Relaxed structures from a DFT study of randomly placed interstitial N atoms in NiSi2 (Fm-3m); 2.9 per 100 lattice sites

They can include metastable forms, forms that only their symmetry keeps from distorting, and reference structures, such as a clean host or a free molecule. Many lattices were held, and may come from another functional. Learned potentials proposed many of the starting structures, and made any amorphous part.

A periodic cell (6 N, 69 Ni and 138 Si atoms), relaxed in PBEsol with the lattice free:
213
Lattice="5.4833 -8.0923 8.0689 -10.8314 -8.1474 -2.8345 8.1488 -8.3166 -10.9327" pbc="T T T"
Ni -2.446 -16.455 -13.539
Si -1.221 -15.063 -12.306
Ni 0.122 -16.397 -10.966
Ni -2.694 -13.751 -11.025
Ni 2.76 -13.751 -10.965
Ni 5.434 -10.932 -10.931
Si 1.45 -17.777 -9.686
Si -1.342 -17.729 -9.72
Si -4.063 -15.062 -9.703
Si 4.138 -15.1 -9.688
Si -1.291 -15.034 -9.665
Si -1.334 -12.396 -9.713
Si 1.398 -12.372 -9.672
Si 1.414 -15.035 -9.609
Si 4.073 -12.334 -9.628
Si 6.791 -12.303 -9.588
Si 4.114 -9.612 -9.588
Si 6.826 -9.624 -9.544
Ni -0.024 -19.045 -8.391
Ni -2.677 -16.376 -8.364
Ni -2.678 -11.039 -8.354
Ni 2.793 -16.432 -8.311
Ni -5.399 -13.692 -8.315
Ni 0.028 -13.692 -8.274
Ni 5.435 -13.709 -8.301
Ni 2.731 -10.974 -8.257
Ni 8.146 -10.989 -8.188
Ni 5.412 -8.275 -8.188
Si 4.114 -20.448 -6.991
Si 1.294 -20.34 -6.97
Si 1.381 -17.753 -7.004
Si 4.133 -17.783 -6.966
Si -1.305 -17.728 -7.002
Si -3.976 -15.067 -6.955
Si -1.315 -15.056 -6.957
Si 6.803 -15.064 -6.977
Si 1.416 -15.044 -6.962
Si -6.817 -12.289 -6.969
Si -4.064 -9.73 -6.997
Si 4.098 -15.057 -6.944
Si -4.032 -12.373 -6.948
Si 6.772 -12.353 -6.917
Si -1.314 -12.322 -6.949
Si 1.371 -12.322 -6.926
Si 4.09 -12.342 -6.933
Si 9.501 -12.32 -6.884
Si -1.321 -9.666 -6.943
Si 4.061 -9.616 -6.857
Si 6.804 -9.613 -6.883
Si 1.391 -9.548 -6.819
Si 4.083 -6.898 -6.85
Ni 2.733 -19.115 -5.66
Ni -2.736 -8.432 -5.718
Ni 0.065 -16.402 -5.619
Ni 5.479 -16.427 -5.634
Ni -2.653 -13.697 -5.6
Ni 2.745 -13.694 -5.581
Ni 8.127 -13.69 -5.576
Ni -5.365 -11.041 -5.569
Ni 0.027 -10.955 -5.563
Ni 5.447 -10.99 -5.559
Ni 2.745 -8.204 -5.448
Si 4.122 -20.54 -4.376
Si 6.93 -20.548 -4.361
Si 11.969 -14.869 -4.448
Si -4.21 -7.1 -4.406
Si -1.214 -7.064 -4.371
Si 1.426 -20.495 -4.303
Si -1.27 -17.771 -4.286
Si 4.105 -17.8 -4.302
Si 6.863 -17.792 -4.302
Si 1.446 -17.745 -4.272
Si 9.472 -17.747 -4.269
Si 4.128 -15.079 -4.272
Si -3.972 -15.074 -4.237
Si 6.806 -15.104 -4.247
Si -1.274 -15.02 -4.246
Si 1.395 -15.03 -4.23
Si 9.471 -15.035 -4.246
Si -4.006 -12.356 -4.223
Si 4.09 -12.355 -4.224
Si 9.541 -12.366 -4.228
Si -6.788 -12.281 -4.165
Si -1.339 -12.315 -4.234
Si 1.393 -12.305 -4.236
Si 6.826 -12.346 -4.213
Si 6.91 -9.723 -4.219
Si -4.056 -9.642 -4.212
Si -1.325 -9.603 -4.212
Si 1.363 -9.571 -4.157
Si 4.148 -9.641 -4.172
Si 4.353 -7.12 -4.23
Si -6.65 -9.667 -4.117
Si -9.357 -9.536 -4.134
Si 1.353 -6.738 -4.111
N -2.725 -6.548 -3.813
Ni 5.519 -19.316 -3.158
Ni 0.098 -19.11 -2.939
Ni -2.604 -16.364 -2.897
Ni 2.781 -16.385 -2.897
Ni 8.199 -16.385 -2.867
Ni 5.471 -13.75 -2.927
Ni -5.355 -13.667 -2.855
Ni 0.034 -13.632 -2.877
Ni 2.733 -10.956 -2.866
Ni 8.277 -11.049 -2.85
Ni -2.672 -10.943 -2.864
Ni 10.893 -13.702 -2.829
Ni 5.692 -8.476 -2.791
Ni -5.352 -8.195 -2.774
Ni 0.012 -8.18 -2.806
Ni -8.035 -10.896 -2.728
N 3.851 -6.491 -2.737
Ni 2.483 -5.227 -2.74
Ni -2.69 -5.208 -2.543
N 5.519 -17.974 -1.89
Si 1.461 -20.473 -1.602
Si 1.42 -17.765 -1.596
Si -1.237 -17.712 -1.583
Si 1.406 -15.004 -1.567
Si 4.071 -12.403 -1.6
Si 6.876 -12.422 -1.587
Si -3.933 -14.951 -1.478
Si -1.301 -14.989 -1.504
Si 4.111 -14.983 -1.489
Si 6.86 -14.982 -1.485
Si 9.557 -15.035 -1.495
Si 12.308 -15.041 -1.472
Si -6.685 -12.266 -1.492
Si -4.018 -12.271 -1.498
Si 1.357 -12.254 -1.5
Si -1.28 -12.235 -1.493
Si 4.125 -9.661 -1.522
Si 6.961 -9.746 -1.468
Si -3.974 -9.525 -1.492
Si -1.343 -9.538 -1.494
Si 1.408 -9.52 -1.491
Si -6.697 -6.787 -1.456
Si 9.594 -12.34 -1.449
Si -9.352 -9.517 -1.385
Si -6.722 -9.484 -1.435
Si -4.036 -6.76 -1.409
Si -1.281 -6.723 -1.384
Si 1.309 -6.734 -1.385
Si 4.013 -17.479 -1.314
Si 7 -17.464 -1.259
Si -4.103 -3.98 -1.343
Si -1.299 -3.968 -1.318
Si 1.325 -3.948 -1.315
Si 4.379 -7.13 -1.25
Ni 5.47 -11.188 -0.341
Ni 0.107 -16.4 -0.248
Ni 2.689 -13.64 -0.18
Ni 8.223 -13.661 -0.121
Ni -2.602 -13.558 -0.117
Ni 0.047 -10.862 -0.131
Ni -5.349 -10.844 -0.146
Ni -2.659 -8.162 -0.122
Ni 2.713 -8.156 -0.076
Ni -0.002 -5.34 0.036
Ni 5.514 -16.118 0.052
Si 3.97 -9.794 0.952
Si 6.949 -9.792 0.994
Si -1.225 -17.791 1.096
Si 1.376 -15.025 1.135
Si -1.217 -15.008 1.157
Si 4.068 -14.898 1.241
Si -4.231 -14.602 1.154
Si 4.069 -12.304 1.182
Si 6.829 -12.309 1.209
Si 9.552 -12.291 1.246
Si -1.296 -12.216 1.241
Si 1.408 -12.245 1.208
Si -6.844 -12.07 1.165
Si -4.029 -12.15 1.232
Si -4.023 -9.478 1.237
Si -1.327 -9.517 1.21
Si 1.34 -9.494 1.235
Si -1.38 -6.752 1.24
Si 1.378 -6.746 1.274
Si 6.862 -14.871 1.352
Si 4.02 -6.745 1.358
Si 1.339 -4.013 1.361
N 5.452 -9.163 1.476
Ni -2.335 -16.512 2.544
Ni 2.763 -10.861 2.546
Ni 8.186 -10.888 2.516
Ni -0.048 -8.123 2.54
N -3.643 -15.2 2.625
Ni 0.078 -13.574 2.564
Ni 5.418 -13.495 2.626
Ni -5.595 -13.269 2.606
Ni -2.665 -10.835 2.596
Ni 2.675 -5.34 2.676
Ni 5.438 -7.909 2.829
Si 1.332 -9.51 3.826
Si -1.267 -14.971 3.924
Si -1.264 -12.199 3.908
Si 6.739 -12.058 3.929
Si -1.332 -9.469 3.947
Si 4.017 -9.402 3.944
Si 1.235 -6.703 3.884
Si 1.416 -12.175 3.963
Si 4.151 -12.092 4.012
Si 6.927 -9.429 3.986
Si 3.987 -6.664 4.027
Si -4.252 -14.61 4.092
Ni -2.574 -13.551 5.241
Ni 0.056 -10.792 5.25
Ni 2.45 -8.073 5.155
Ni 5.482 -10.684 5.351
Si 3.845 -9.526 6.418
N 4.466 -8.047 6.947

A periodic cell (6 N, 69 Ni and 138 Si atoms), relaxed in PBEsol with the lattice free:
213
Lattice="8.0585 8.1011 -5.4222 -10.8841 8.254 -2.6909 -0.0719 8.2096 13.6099" pbc="T T T"
Si -1.436 14.986 -6.807
Si -4.144 15.021 -6.729
Ni -2.774 13.626 -5.46
Ni -0.085 10.9 -5.387
Si 3.911 6.78 -4.062
Si 6.6 9.391 -4.122
Si -1.432 9.48 -4.05
Si -4.131 12.292 -4.104
Si -1.451 12.259 -4.069
Si 1.265 12.256 -4.05
Si -4.141 14.995 -4.129
Si -1.403 14.951 -4.112
Si 1.26 15.005 -4.059
Si 1.212 9.543 -4.022
Si 3.937 9.498 -4.04
Si 3.953 12.264 -4.03
Si -6.954 12.378 -4.038
Si -4.385 9.798 -3.919
Ni -5.43 13.624 -2.794
Ni -2.739 16.3 -2.813
Ni 2.543 5.411 -2.743
Ni 5.283 8.068 -2.724
Ni -5.466 8.223 -2.682
Ni -0.098 8.159 -2.67
Ni -2.789 10.894 -2.712
Ni 2.602 10.898 -2.711
Ni -8.219 11.011 -2.657
Ni -0.079 13.607 -2.716
Si -4.023 17.895 -1.598
Si -3.991 14.875 -1.497
Si 1.277 4.069 -1.351
Si 1.223 6.736 -1.412
Si 4.01 6.659 -1.432
Si 6.606 9.398 -1.351
Si 1.287 9.503 -1.375
Si 3.97 9.528 -1.44
Si -4.15 12.271 -1.357
Si 3.927 12.289 -1.353
Si -1.428 14.957 -1.378
Si -4.147 4.117 -1.313
Si -1.411 4.072 -1.312
Si -1.428 6.809 -1.306
Si -6.788 6.879 -1.332
Si -4.102 6.852 -1.348
Si -9.575 9.585 -1.331
Si -6.832 9.631 -1.337
Si -4.132 9.573 -1.295
Si -1.415 9.551 -1.343
Si -1.382 12.2 -1.34
Si 1.266 12.246 -1.333
Si -6.802 12.413 -1.313
Si 1.235 14.989 -1.345
Si -1.489 17.668 -1.347
Ni -5.191 16.424 -0.526
Ni 2.658 8.019 -0.268
Ni -2.795 2.754 0.049
Ni -0.053 5.434 0.039
Ni -5.439 5.522 0.043
Ni -8.149 8.249 -0.018
Ni -2.767 8.218 0.018
Ni -5.495 10.975 0.039
Ni 5.28 10.98 -0.038
Ni -2.712 13.52 0.016
Ni 2.568 13.64 0.004
Ni -7.966 14.046 0.047
Ni -0.144 16.324 0.021
Ni -2.862 19.051 0.004
Ni 0 10.841 0.055
Si 4.17 9.315 1.014
Si -3.908 15.201 0.997
N -5.981 17.155 1.081
Si 4.12 6.813 1.159
Si 1.283 9.301 1.219
Si 1.087 3.87 1.26
Si 1.377 6.821 1.317
Si -9.532 9.583 1.313
Si -6.802 15.542 1.306
Si -1.452 4.09 1.402
Si -1.382 6.842 1.377
Si -4.105 6.891 1.39
Si -1.387 9.519 1.4
Si -6.854 9.643 1.38
Si -4.118 9.595 1.373
Si -1.397 12.214 1.401
Si 6.663 12.246 1.395
Si 1.216 12.316 1.438
Si 3.94 12.306 1.425
Si -6.821 12.401 1.448
Si 3.941 14.937 1.385
Si -1.471 14.997 1.4
Si 1.215 14.967 1.371
Si 1.206 17.645 1.403
Si -1.486 17.724 1.366
Si -4.303 17.79 1.445
Si -1.455 20.356 1.369
Si -4.097 12.227 1.455
N -5.398 14.605 1.547
Si -9.798 12.097 1.55
N 2.793 9.691 1.948
Ni -0.232 2.537 2.697
Ni -2.753 5.538 2.724
Ni -5.476 8.265 2.733
Ni 5.349 13.65 2.744
Ni 2.57 16.288 2.732
Ni -2.885 16.426 2.716
Ni -0.097 19.026 2.746
N 1.643 4.446 2.757
Ni -0.023 8.178 2.751
Ni -2.717 10.832 2.759
Ni -8.231 10.947 2.758
Ni -0.18 13.701 2.769
Ni -2.651 21.602 2.783
Ni 2.533 11.227 3.007
Ni -5.421 13.451 2.993
Si -1.412 4.133 4.045
Si 6.377 15.234 3.997
Si -1.362 6.829 4.109
Si -4.111 6.879 4.088
Si 1.386 6.879 4.13
Si -1.399 9.521 4.122
Si -6.845 9.596 4.098
Si -4.113 9.555 4.131
Si 6.709 12.183 4.076
Si -9.538 12.347 4.132
Si -1.447 12.252 4.112
Si -6.851 15.021 4.112
Si -1.533 15.039 4.094
Si 1.215 15.005 4.12
Si 3.891 15.032 4.129
Si -1.508 17.718 4.117
Si 1.217 17.697 4.091
Si -4.194 17.805 4.085
Si 1.21 9.578 4.182
Si -6.871 12.245 4.172
Si -4.065 12.173 4.17
Si 1.136 12.415 4.224
Si 4.031 12.442 4.227
Si -4.141 14.998 4.156
Si -6.881 17.845 4.205
Si -1.422 20.373 4.177
Si -4.122 20.535 4.259
Si 3.715 9.968 4.446
Ni -0.117 16.349 5.433
Ni 0.005 5.462 5.461
Ni -2.751 8.186 5.477
Ni -5.485 10.884 5.524
Ni -0.142 10.92 5.534
Ni -2.753 13.589 5.464
Ni -8.194 13.677 5.478
N 6.814 14.539 5.477
Ni -5.522 16.421 5.45
Ni 5.019 16.582 5.5
Ni -2.808 19.05 5.545
Ni 2.43 19.158 5.482
Ni -0.132 21.838 5.508
Ni 2.617 8.238 5.567
Ni 5.35 11.096 5.637
Ni 2.569 13.715 5.556
Si -4.45 17.996 6.7
Si -1.351 6.838 6.787
Si -4.125 9.544 6.838
Si -6.839 12.314 6.819
Si -4.172 12.333 6.827
Si 1.26 12.262 6.848
Si -1.394 14.914 6.796
Si -9.549 15.033 6.833
Si -4.126 14.99 6.759
Si -6.888 15.094 6.813
Si -1.468 17.669 6.848
Si -6.94 17.826 6.83
Si 1.133 17.75 6.835
Si -4.239 20.528 6.828
Si -1.492 20.453 6.849
Si 1.311 6.823 6.863
Si -1.472 9.573 6.872
Si 1.236 9.572 6.867
Si -1.463 12.281 6.862
Si 3.94 12.366 6.896
Si 1.191 15.032 6.865
Si 3.859 15.088 6.886
Si 3.751 17.831 6.872
Si 1.164 20.498 6.878
Si 6.373 15.227 6.957
Ni -0.08 8.211 8.217
Ni 2.601 10.915 8.185
Ni -2.856 10.98 8.202
Ni -0.067 13.582 8.215
Ni -5.533 13.726 8.166
Ni 5.283 13.704 8.243
Ni -2.635 16.124 8.183
Ni 2.481 16.405 8.24
Ni -8.23 16.469 8.188
N -4.046 17.32 8.199
Ni -5.771 19.359 8.176
Si -4.292 9.711 9.519
Si 1.224 12.217 9.539
Si -6.899 12.383 9.52
Si 3.847 12.362 9.514
Si -6.882 15.1 9.534
Si -1.501 9.629 9.553
Si 1.246 9.561 9.566
Si -1.479 12.29 9.572
Si -4.209 12.36 9.556
Si -1.433 14.922 9.604
Si -4.15 15.011 9.588
Si 1.163 15.016 9.571
Si -9.554 15.051 9.556
Si -6.959 17.85 9.581
Ni -0.13 10.914 10.922
Ni -2.824 13.61 10.969
Si 1.266 9.556 12.239
Si -1.509 9.634 12.282
Ni -0.066 8.2 13.577

A periodic cell (6 N, 69 Ni and 138 Si atoms), relaxed in PBEsol with the lattice free:
213
Lattice="-2.7736 -13.6177 -0.0141 -10.8646 2.669 -8.1216 5.4238 -2.7131 -13.5396" pbc="T T T"
Ni -8.147 -13.59 -21.602
Si -6.829 -12.188 -20.289
Si -6.921 -9.553 -20.271
Si -4.1 -1.369 -20.272
Si -6.771 -4.039 -20.219
Si -6.584 -6.584 -20.146
Ni -5.514 -13.637 -18.99
Ni -8.222 -10.955 -18.856
Ni -5.495 -8.212 -18.904
Ni -2.704 -5.481 -18.91
Ni -5.39 -2.711 -18.858
Si -4.079 -12.363 -17.682
Si -4.096 -9.615 -17.666
Si -6.835 -12.322 -17.601
Si -6.799 -9.6 -17.572
Si -4.074 -6.867 -17.614
Si -1.323 -6.866 -17.615
Si -6.841 -6.844 -17.572
Si -6.822 -4.099 -17.604
Si -4.063 -4.11 -17.565
Si -1.384 -1.436 -17.564
Si -6.764 -1.331 -17.563
Si -9.563 -12.286 -17.534
Si -4.062 -1.351 -17.544
Si -1.381 -4.227 -17.445
Ni -2.645 -8.283 -16.366
Ni -2.764 -13.735 -16.288
Ni -5.394 -11.035 -16.324
Ni -5.44 -5.477 -16.269
Ni -8.118 -2.673 -16.262
Ni -8.071 -8.204 -16.157
Ni -2.723 -2.731 -16.216
Ni -5.411 -0.01 -16.18
Ni 0.014 -5.574 -16.122
Si -4.011 -6.959 -15.06
Si -1.384 -12.416 -14.964
Si 1.23 -12.421 -14.974
Si -6.787 -9.697 -14.974
Si -3.979 -9.715 -15.038
Si 1.225 -9.704 -14.953
Si -1.367 -9.645 -14.95
Si 1.189 -7.198 -15.049
Si -1.444 -15.101 -14.903
Si -4.098 -12.377 -14.945
Si -9.573 -12.294 -14.867
Si -6.801 -12.285 -14.91
Si -9.503 -9.564 -14.891
Si -1.434 -6.891 -14.893
Si -6.823 -4.068 -14.909
Si -4.127 -4.069 -14.923
Si -1.372 -4.127 -14.878
Si -4.082 -1.394 -14.868
Si -1.376 -1.392 -14.879
Si -6.812 -1.344 -14.862
Si -9.436 -6.838 -14.841
Si -6.766 -6.661 -14.843
Si 1.343 -4.12 -14.787
N 2.647 -6.769 -14.295
Ni -5.319 -8.521 -13.753
Ni -0.082 -13.78 -13.574
Ni -2.681 -11.077 -13.621
Ni -8.181 -10.973 -13.559
Ni -2.809 -5.45 -13.638
Ni -5.499 -13.643 -13.54
Ni 2.395 -11.138 -13.545
N 3.879 -10 -13.493
Ni -0.132 -8.237 -13.508
Ni -8.298 -5.257 -13.523
Ni -5.465 -2.726 -13.543
Ni -0.084 -2.733 -13.514
Ni -8.205 -0.012 -13.497
N -5.933 -6.783 -13.229
Ni 2.64 -5.252 -13.204
Si -4.317 -6.63 -12.397
Si -4.12 -9.759 -12.334
Si -6.778 -9.591 -12.261
Si -1.473 -9.616 -12.255
Si -9.403 -9.444 -12.265
Si -9.557 -6.787 -12.257
Si -1.469 -6.795 -12.269
Si -1.381 -12.368 -12.206
Si -6.843 -12.293 -12.187
Si -4.095 -12.334 -12.218
Si -9.55 -12.239 -12.181
Si 1.252 -9.575 -12.157
Si -4.12 -4.069 -12.193
Si -1.452 -4.107 -12.207
Si -9.614 -3.987 -12.174
Si -6.843 -3.967 -12.163
Si -9.617 -1.378 -12.179
Si -6.834 -1.352 -12.187
Si -4.107 -1.371 -12.191
Si -1.39 -1.382 -12.163
Si 1.323 -1.414 -12.163
Si 1.311 -14.973 -12.14
Si 1.214 -12.375 -12.132
Si 1.233 -6.815 -12.114
Si 4.108 -3.988 -12.076
Si -7.067 -6.398 -11.961
Si 1.246 -3.998 -12.045
Ni -3.091 -8.135 -11.182
Ni -5.451 -10.986 -10.878
Ni -10.711 -10.656 -10.906
Ni -8.08 -8.07 -10.935
Ni -10.91 -5.503 -10.905
Ni -5.455 -0.027 -10.861
Ni -2.781 -13.661 -10.829
Ni -0.103 -10.969 -10.793
Ni 2.658 -8.167 -10.83
Ni -0.132 -5.394 -10.784
Ni -8.189 -2.687 -10.825
Ni -2.763 -2.718 -10.831
Ni -5.485 -5.286 -10.722
Ni 2.704 -2.648 -10.742
Si -1.688 -9.681 -9.786
Si -1.714 -6.674 -9.796
Si -9.489 -12.148 -9.552
Si -4.176 -9.518 -9.591
Si -6.75 -9.449 -9.618
Si -9.506 -9.313 -9.552
Si -4.169 -6.776 -9.575
Si -4.154 -12.31 -9.487
Si -1.423 -12.32 -9.461
Si -6.849 -12.244 -9.52
Si -12.225 -9.479 -9.506
Si -9.549 -6.776 -9.51
Si -6.805 -6.763 -9.464
Si 1.344 -6.734 -9.469
Si 1.311 -4.061 -9.464
Si -9.511 -4.038 -9.468
Si -4.136 -1.368 -9.469
Si -1.403 -1.366 -9.471
Si -9.463 -1.272 -9.456
Si -6.807 -1.326 -9.473
Si 1.329 -12.216 -9.418
Si 1.375 -9.583 -9.447
N -1.029 -8.172 -9.408
Si -6.865 -4.004 -9.427
Si -4.097 -4.026 -9.429
Si -1.41 -4.039 -9.441
Si 1.356 -1.326 -9.419
Si -9.237 1.659 -9.332
Ni -8.151 -10.632 -8.372
Ni -2.786 -10.896 -8.202
Ni -10.968 -8.069 -8.155
Ni -5.42 -8.124 -8.187
Ni -0.037 -13.583 -8.076
Ni -8.196 -5.46 -8.124
Ni -2.736 -5.46 -8.142
Ni -5.489 -2.705 -8.093
Ni -0.035 -2.696 -8.116
Ni -2.779 -0.034 -8.113
Ni -8.078 0.098 -8.144
Ni 0.193 -8.168 -8.003
Ni -10.661 -2.555 -8.02
N -8.176 -11.755 -6.892
Si -4.142 -9.576 -6.851
Si -1.328 -9.564 -6.85
Si -9.612 -9.514 -6.88
Si -6.77 -9.522 -6.862
Si -4.125 -12.262 -6.84
Si -1.413 -12.213 -6.794
Si -6.836 -6.864 -6.811
Si -9.584 -6.812 -6.785
Si -4.07 -6.841 -6.828
Si -1.35 -6.829 -6.814
Si 1.327 -6.655 -6.802
Si -6.814 -4.118 -6.768
Si -4.132 -4.143 -6.804
Si -1.416 -4.078 -6.794
Si 1.319 -4.041 -6.758
Si 1.333 -1.353 -6.792
Si -9.496 -4.106 -6.721
Si -6.802 -1.386 -6.721
Si -4.135 -1.426 -6.718
Si -1.426 -1.406 -6.748
Si -9.396 -1.271 -6.703
Si -6.721 -12.542 -6.509
Si -6.889 1.137 -6.504
Ni -2.809 -13.63 -5.499
Ni -5.464 -10.952 -5.454
Ni -0.001 -10.88 -5.45
Ni -8.204 -8.253 -5.51
Ni -2.754 -8.285 -5.536
Ni -5.463 -5.524 -5.475
Ni -0.082 -5.384 -5.457
Ni -2.823 -2.808 -5.448
Ni -5.45 -0.256 -5.171
Si -4.172 -7.013 -4.196
Si -6.811 -6.929 -4.166
Si -1.393 -6.904 -4.247
Si 1.541 -1.071 -4.196
Si -4.131 -12.342 -4.081
Si -1.377 -12.216 -4.15
Si -6.887 -9.655 -4.147
Si -4.111 -9.618 -4.141
Si -1.411 -9.569 -4.135
Si -4.118 -4.203 -4.073
Si -1.493 -4.178 -4.088
Si -1.432 -1.44 -4.113
Si -6.811 -12.371 -4.029
Si -4.053 -1.531 -3.93
Ni -2.817 -5.773 -2.904
Ni -2.774 -10.977 -2.803
Ni -5.534 -8.325 -2.808
Ni -0.258 -2.883 -2.691
N 0.833 -1.376 -2.676
Ni -2.694 -0.077 -2.685
Si -1.208 -6.736 -1.525
Si -1.267 -4.365 -1.465
Si -4.081 -12.355 -1.386
Si -1.499 -9.539 -1.443
Si -1.385 -1.392 -1.217
